Relaxed structures: P-3m1 BaMg2As2(10-11) on P3121 Se(10-10)

4 cells of BaMg2As2(10-11) on 7 of Se(10-10), with [1-10-1] along [1-21-6]; the film is strained by +1.1% and −2.8% in the plane and +0.5% along its normal. The learned potential PET-MAD placed the film on the substrate, for up to three pairs of terminations. DFT then relaxed up to 6 Å on each side of the interface, with the rest of the substrate held and the rest of the film rigid, and the same atoms of each slab alone.

The interface (56 As, 28 Ba, 56 Mg and 126 Se atoms), relaxed in r2SCAN+rVV10:
266
Lattice="4.312 10.0624 0 -12.9359 5.0312 0 0 0 60.48" pbc="T T F"
Se -10.334 4.926 7.644
Se -6.022 4.926 7.644
Se -1.71 4.926 7.644
Se -10.334 9.957 7.644
Se -6.022 9.957 7.644
Se -1.71 9.957 7.644
Se 2.602 9.957 7.644
Se -3.127 1.598 8.423
Se -11.751 6.629 8.423
Se -7.439 6.629 8.423
Se -3.127 6.629 8.423
Se 1.185 6.629 8.423
Se -7.439 11.66 8.423
Se -3.127 11.66 8.423
Se -6.004 3.26 9.339
Se -1.692 3.26 9.339
Se -10.316 8.291 9.339
Se -6.004 8.291 9.339
Se -1.692 8.291 9.339
Se 2.619 8.291 9.339
Se -6.005 13.322 9.339
Se -12.48 5.018 11.523
Se -8.168 5.018 11.523
Se -3.856 5.018 11.523
Se 0.456 5.018 11.523
Se -8.168 10.049 11.523
Se -3.856 10.049 11.523
Se 0.456 10.05 11.523
Se -0.982 1.677 12.368
Se -9.606 6.708 12.368
Se -5.294 6.708 12.368
Se -0.982 6.708 12.368
Se -9.606 11.739 12.368
Se -5.294 11.739 12.368
Se -0.982 11.739 12.368
Se -8.133 3.354 13.219
Se -3.821 3.354 13.219
Se 0.491 3.354 13.219
Se -8.133 8.385 13.219
Se -3.821 8.385 13.219
Se 0.491 8.385 13.219
Se -8.133 13.417 13.219
Se -10.289 5.031 15.252
Se -5.977 5.031 15.252
Se -1.665 5.031 15.252
Se -10.289 10.062 15.252
Se -5.977 10.062 15.252
Se -1.665 10.062 15.252
Se 2.647 10.062 15.252
Se -3.138 1.677 16.102
Se -11.762 6.708 16.102
Se -7.45 6.708 16.102
Se -3.138 6.708 16.102
Se 1.174 6.708 16.102
Se -7.45 11.739 16.102
Se -3.138 11.739 16.102
Se -5.977 3.354 16.953
Se -1.665 3.354 16.953
Se -10.289 8.385 16.953
Se -5.977 8.385 16.953
Se -1.665 8.385 16.953
Se 2.647 8.385 16.953
Se -5.977 13.417 16.953
Se -12.445 5.031 18.986
Se -8.133 5.031 18.986
Se -3.821 5.031 18.986
Se 0.491 5.031 18.986
Se -8.133 10.062 18.986
Se -3.821 10.062 18.986
Se 0.491 10.062 18.986
Se -0.982 1.677 19.837
Se -9.606 6.708 19.837
Se -5.294 6.708 19.837
Se -0.982 6.708 19.837
Se -9.606 11.739 19.837
Se -5.294 11.739 19.837
Se -0.982 11.739 19.837
Se -8.133 3.354 20.687
Se -3.821 3.354 20.687
Se 0.491 3.354 20.687
Se -8.133 8.385 20.687
Se -3.821 8.385 20.687
Se 0.491 8.385 20.687
Se -8.133 13.417 20.687
Se -10.289 5.031 22.72
Se -5.977 5.031 22.72
Se -1.665 5.031 22.72
Se -10.289 10.062 22.72
Se -5.977 10.062 22.72
Se -1.665 10.062 22.72
Se 2.647 10.062 22.72
Se -3.119 1.692 23.548
Se -7.418 6.736 23.544
Se -3.107 11.759 23.495
Se -11.761 6.702 23.564
Se -3.164 6.675 23.579
Se 1.184 6.69 23.636
Se -7.454 11.736 23.566
Se -5.982 3.357 24.433
Se -1.67 3.369 24.424
Se -1.672 8.34 24.421
Se -10.29 8.384 24.403
Se -5.919 8.412 24.434
Se 2.661 8.378 24.432
Se -5.984 13.406 24.432
Se -8.207 5.097 26.255
Se -3.596 9.938 26.343
Se 0.373 9.962 26.277
Se -8.087 10.051 26.419
Se -12.517 5.063 26.557
Se 0.694 4.753 26.992
Se -1.332 11.39 27.042
Se -3.589 4.935 27.071
Se -9.679 6.669 27.254
Se -5.024 11.54 27.326
Se -1.181 1.494 27.464
Se -9.423 11.713 27.513
Se -0.75 6.518 27.691
Se -5.094 6.565 27.816
Se -7.909 3.303 27.87
Se -8.005 8.247 27.932
Se -7.881 13.398 28.196
Se -4.186 3.057 28.362
Se 0.402 8.547 28.358
Se 0.298 3.046 28.731
Se -4.324 8.47 29.312
Mg -0.19 5.606 30.346
Mg -2.056 9.459 30.447
Mg -4.428 13.261 30.428
Mg -10.75 6.957 30.47
Ba -5.382 4.987 30.933
Ba 3.236 7.63 31.01
Ba -3.112 1.362 31.053
As -8.581 5.725 31.108
As -10.832 9.519 31.07
As -2.202 11.946 31.074
As -0.002 8.137 31.243
Ba -7.555 8.899 31.192
As 0.044 0.749 31.47
As -6.502 12.03 31.48
As -2.202 4.452 31.574
As -4.307 8.174 31.707
Mg 0.045 3.257 32.391
Mg -10.72 4.501 32.361
Mg -4.292 10.883 32.366
Mg -2.029 6.884 32.459
Mg -8.205 5.938 33.73
Mg -10.399 9.722 33.744
Mg -1.744 12.221 33.722
Mg 0.443 8.471 33.836
As -5.998 4.702 34.521
As 2.641 7.232 34.529
As -8.159 8.498 34.522
As 0.474 11.011 34.519
Ba -0.607 0.32 34.736
Ba -7.099 11.644 34.749
Ba -2.795 4.062 34.771
Ba -4.977 7.813 34.842
As 0.475 3.472 35.017
As -10.304 4.726 34.999
As -1.69 7.249 35.033
As -3.848 10.984 34.982
Mg -8.079 3.502 35.778
Mg 0.545 6.017 35.778
Mg -10.235 7.275 35.778
Mg -1.611 9.791 35.778
Mg -5.611 4.942 37.22
Mg 3.013 7.458 37.22
Mg -7.767 8.716 37.22
Mg 0.857 11.231 37.22
As -3.399 3.716 38.035
As -5.555 7.489 38.035
As 3.069 10.005 38.035
As -7.711 11.262 38.035
Ba -0.163 3.092 38.237
Ba -10.943 4.35 38.237
Ba -2.318 6.865 38.237
Ba -4.474 10.639 38.237
As -7.705 3.727 38.442
As 0.919 6.242 38.442
As -9.861 7.5 38.442
As -1.237 10.016 38.442
Mg -5.488 2.498 39.256
Mg -7.644 6.271 39.256
Mg 0.98 8.786 39.256
Mg -9.8 10.044 39.256
Mg -3.021 3.938 40.698
Mg -5.177 7.711 40.698
Mg 3.447 10.227 40.698
Mg -7.333 11.485 40.698
As -0.809 2.711 41.513
As -2.965 6.485 41.513
As -5.121 10.258 41.513
As -7.277 14.031 41.513
Ba -8.352 3.345 41.715
Ba 0.272 5.861 41.715
Ba -10.508 7.119 41.715
Ba -1.884 9.634 41.715
As -5.114 2.722 41.92
As -7.27 6.496 41.92
As 1.354 9.011 41.92
As -9.426 10.269 41.92
Mg -2.898 1.493 42.734
Mg -5.054 5.266 42.734
Mg -7.21 9.04 42.734
Mg -9.366 12.813 42.734
Mg -0.431 2.933 44.177
Mg -2.587 6.707 44.177
Mg -4.743 10.48 44.177
Mg -6.899 14.254 44.177
As -0.374 5.48 44.991
As -11.154 6.738 44.991
As -2.53 9.254 44.991
As -4.686 13.027 44.991
Ba -5.762 2.341 45.193
Ba -7.918 6.114 45.193
Ba 0.706 8.63 45.193
Ba -10.074 9.888 45.193
As -2.524 1.718 45.398
As -4.68 5.491 45.398
As -6.836 9.265 45.398
As -8.992 13.038 45.398
Mg -0.308 0.489 46.212
Mg -2.464 4.262 46.212
Mg -4.62 8.036 46.212
Mg -6.776 11.809 46.212
Mg 0.004 5.702 47.655
Mg -10.776 6.96 47.655
Mg -2.152 9.476 47.655
Mg -4.308 13.249 47.655
As -8.557 5.735 48.42
As 0.067 8.25 48.42
As -10.713 9.508 48.42
As -2.089 12.024 48.42
Ba -3.154 1.342 48.653
Ba -5.31 5.115 48.653
Ba -7.466 8.889 48.653
Ba -9.622 12.662 48.653
As 0.081 0.718 48.919
As -2.075 4.491 48.919
As -4.231 8.265 48.919
As -6.387 12.038 48.919
Mg 0.155 3.271 49.703
Mg -10.624 4.529 49.703
Mg -2.001 7.045 49.703
Mg -4.157 10.818 49.703
Mg -8.089 6.011 51.025
Mg 0.535 8.526 51.025
Mg -10.245 9.784 51.025
Mg -1.621 12.3 51.025
As -5.925 4.755 51.906
As 2.699 7.27 51.906
As -8.081 8.528 51.906
As 0.543 11.043 51.906
Ba -0.582 0.328 52.229
Ba -2.738 4.101 52.229
Ba -4.894 7.875 52.229
Ba -7.05 11.648 52.229
As 0.535 3.502 52.366
As -10.245 4.76 52.366
As -1.621 7.275 52.366
As -3.777 11.049 52.366
Mg -8.025 3.53 52.804
Mg 0.599 6.046 52.804
Mg -10.181 7.304 52.804
Mg -1.557 9.819 52.804

The strained slab of P-3m1 BaMg2As2(10-11) alone (56 As, 28 Ba and 56 Mg atoms), relaxed in r2SCAN+rVV10:
140
Lattice="4.312 10.0624 0 -12.9359 5.0312 0 0 0 35.84" pbc="T T F"
Mg -0.056 5.628 6.855
Mg -10.836 6.886 6.855
Mg -2.212 9.402 6.855
Mg -4.368 13.175 6.855
As -8.617 5.658 7.268
As 0.007 8.174 7.268
As -10.773 9.432 7.268
As -2.149 11.947 7.268
Ba -3.205 1.275 7.425
Ba -5.361 5.048 7.426
Ba -7.517 8.822 7.425
Ba -9.673 12.595 7.426
As -0.011 0.626 7.721
As -2.167 4.4 7.721
As -4.323 8.173 7.721
As -6.479 11.947 7.721
Mg 0.006 3.147 8.598
Mg -10.774 4.405 8.598
Mg -2.15 6.92 8.598
Mg -4.306 10.694 8.598
Mg -8.237 5.889 9.934
Mg 0.387 8.404 9.934
Mg -10.392 9.662 9.934
Mg -1.768 12.178 9.934
As -6.005 4.67 10.722
As 2.619 7.186 10.722
As -8.161 8.444 10.722
As 0.463 10.959 10.722
Ba -0.62 0.267 10.981
Ba -2.776 4.041 10.981
Ba -4.932 7.814 10.981
Ba -7.088 11.587 10.98
As 0.473 3.423 11.211
As -10.307 4.681 11.211
As -1.683 7.197 11.212
As -3.839 10.97 11.211
Mg -8.085 3.456 11.983
Mg 0.539 5.972 11.983
Mg -10.241 7.229 11.983
Mg -1.617 9.745 11.983
Mg -5.618 4.896 13.426
Mg 3.006 7.412 13.426
Mg -7.774 8.67 13.426
Mg 0.85 11.185 13.426
As -3.406 3.67 14.24
As -5.562 7.443 14.24
As 3.062 9.959 14.24
As -7.718 11.216 14.24
Ba -0.169 3.046 14.442
Ba -10.949 4.304 14.442
Ba -2.325 6.819 14.442
Ba -4.481 10.593 14.442
As -7.711 3.681 14.647
As 0.913 6.196 14.647
As -9.867 7.454 14.647
As -1.243 9.97 14.647
Mg -5.495 2.452 15.461
Mg -7.651 6.225 15.461
Mg 0.973 8.741 15.461
Mg -9.807 9.998 15.461
Mg -3.027 3.892 16.904
Mg -5.183 7.665 16.904
Mg 3.44 10.181 16.904
Mg -7.339 11.439 16.904
As -0.815 2.665 17.718
As -2.971 6.439 17.718
As -5.127 10.212 17.718
As -7.283 13.986 17.718
Ba -8.359 3.3 17.921
Ba 0.265 5.815 17.921
Ba -10.515 7.073 17.921
Ba -1.891 9.588 17.921
As -5.121 2.676 18.125
As -7.277 6.45 18.125
As 1.347 8.966 18.125
As -9.433 10.223 18.125
Mg -2.904 1.447 18.939
Mg -5.06 5.221 18.939
Mg -7.216 8.994 18.939
Mg -9.372 12.767 18.939
Mg -0.437 2.888 20.382
Mg -2.593 6.661 20.382
Mg -4.749 10.434 20.382
Mg -6.905 14.208 20.382
As -0.381 5.434 21.197
As -11.161 6.692 21.197
As -2.537 9.208 21.197
As -4.693 12.981 21.197
Ba -5.768 2.295 21.399
Ba -7.924 6.069 21.399
Ba 0.7 8.584 21.399
Ba -10.08 9.842 21.399
As -2.53 1.672 21.604
As -4.686 5.446 21.604
As -6.842 9.219 21.604
As -8.998 12.992 21.604
Mg -0.314 0.443 22.418
Mg -2.47 4.216 22.418
Mg -4.626 7.99 22.418
Mg -6.782 11.763 22.418
Mg -0.003 5.657 23.86
Mg -10.783 6.914 23.86
Mg -2.159 9.43 23.86
Mg -4.315 13.203 23.86
As -8.564 5.689 24.626
As 0.06 8.204 24.626
As -10.72 9.462 24.626
As -2.096 11.978 24.626
Ba -3.161 1.296 24.858
Ba -5.317 5.069 24.858
Ba -7.473 8.843 24.858
Ba -9.629 12.616 24.858
As 0.075 0.672 25.125
As -2.081 4.445 25.125
As -4.237 8.219 25.125
As -6.393 11.992 25.125
Mg 0.149 3.225 25.908
Mg -10.631 4.483 25.908
Mg -2.007 6.999 25.908
Mg -4.163 10.772 25.908
Mg -8.096 5.965 27.23
Mg 0.528 8.48 27.23
Mg -10.252 9.738 27.23
Mg -1.628 12.254 27.23
As -5.931 4.709 28.111
As 2.693 7.224 28.111
As -8.087 8.482 28.111
As 0.537 10.998 28.111
Ba -0.588 0.282 28.434
Ba -2.744 4.055 28.434
Ba -4.9 7.829 28.434
Ba -7.056 11.602 28.434
As 0.528 3.456 28.571
As -10.251 4.714 28.571
As -1.627 7.229 28.571
As -3.784 11.003 28.571
Mg -8.032 3.484 29.009
Mg 0.592 6 29.009
Mg -10.188 7.258 29.009
Mg -1.564 9.773 29.009
